Relaxed structures: In0.5Ga0.5As0.25P0.75/GaAs on GaAs(001)

Each layer is strained to the substrate's lattice, and an alloy is one quasirandom cell.

A superlattice of the two layers (As29Ga38In10P19), relaxed in r2SCAN:
96
Lattice="7.9917 0 0 0 7.9917 0 0 0 34.2562" pbc="T T T"
Ga 4.015 4.01 0.731
Ga 7.982 4.027 0.726
Ga 4.015 7.968 0.749
In 7.988 7.965 0.761
P 2.004 4.083 2.026
P 5.998 4.001 2.092
P 2.117 7.891 2.147
P 5.891 7.983 2.192
In 2.008 2.028 3.519
Ga 5.993 2.018 3.461
Ga 2.046 5.949 3.495
Ga 5.967 5.968 3.485
P 0.001 5.999 4.748
P 7.868 1.982 4.871
P 4.017 5.901 4.885
As 4.129 2.09 5.021
In 7.914 4.033 6.337
Ga 4.087 4.086 6.402
In 7.946 7.945 6.381
In 4.03 7.909 6.462
As 2.088 4.005 7.776
P 1.966 0 7.908
P 5.912 4.114 7.905
P 6.017 7.878 8.031
In 1.998 2.008 9.433
In 5.988 2.038 9.394
In 1.983 5.992 9.434
Ga 6.005 5.956 9.397
P 7.871 5.883 10.83
P 7.977 2.118 10.951
As 4.109 5.997 10.952
As 4.006 1.989 11.084
Ga 7.946 4.047 12.32
In 7.944 7.954 12.294
Ga 4.025 4.037 12.422
Ga 4.045 7.946 12.443
P 1.966 4.124 13.641
P 2.058 7.866 13.713
P 6.013 4.011 13.768
P 5.939 7.983 13.856
In 1.958 2.017 15.058
Ga 6.027 2.019 15.121
Ga 1.995 5.977 15.129
Ga 5.991 5.978 15.158
P 0.001 5.99 16.481
P 3.988 5.974 16.488
As 4.069 2.017 16.564
P 7.906 2.001 16.55
Ga 7.972 4.012 17.846
Ga 7.971 7.975 17.837
Ga 4.002 4.061 17.9
Ga 4.003 7.929 17.868
As 1.979 4.006 19.279
As 6.001 4.024 19.308
As 1.984 7.981 19.265
As 5.995 7.963 19.295
Ga 1.994 1.995 20.689
Ga 5.991 1.996 20.692
Ga 1.982 5.996 20.71
Ga 6.002 5.996 20.744
As 3.992 1.997 22.12
As 7.99 1.996 22.121
As 3.984 5.995 22.135
As 0.004 5.996 22.155
Ga 0.001 0.007 23.559
Ga 3.992 0.003 23.554
Ga 0.001 3.989 23.56
Ga 3.991 3.993 23.554
As 1.996 0.003 24.981
As 5.993 0.002 24.976
As 1.997 3.993 24.985
As 5.992 3.994 24.98
Ga 1.997 1.995 26.406
Ga 5.996 1.995 26.405
Ga 1.996 5.996 26.405
Ga 5.996 5.996 26.404
As 0.002 1.995 27.833
As 3.996 1.99 27.82
As 0.001 5.995 27.838
As 3.997 6.002 27.825
Ga 3.997 3.992 29.225
Ga 0.004 0.003 29.267
Ga 3.996 0.004 29.261
Ga 0.003 3.992 29.26
As 2.004 0.003 30.698
As 5.994 0.01 30.688
As 2.022 3.99 30.664
As 5.976 3.984 30.657
Ga 2.022 2.013 32.118
Ga 5.981 2.012 32.12
Ga 2.028 5.977 32.099
Ga 5.978 5.979 32.071
As 7.984 5.911 33.449
As 0.007 2.083 33.507
As 4.02 5.993 33.541
As 4 1.991 33.581
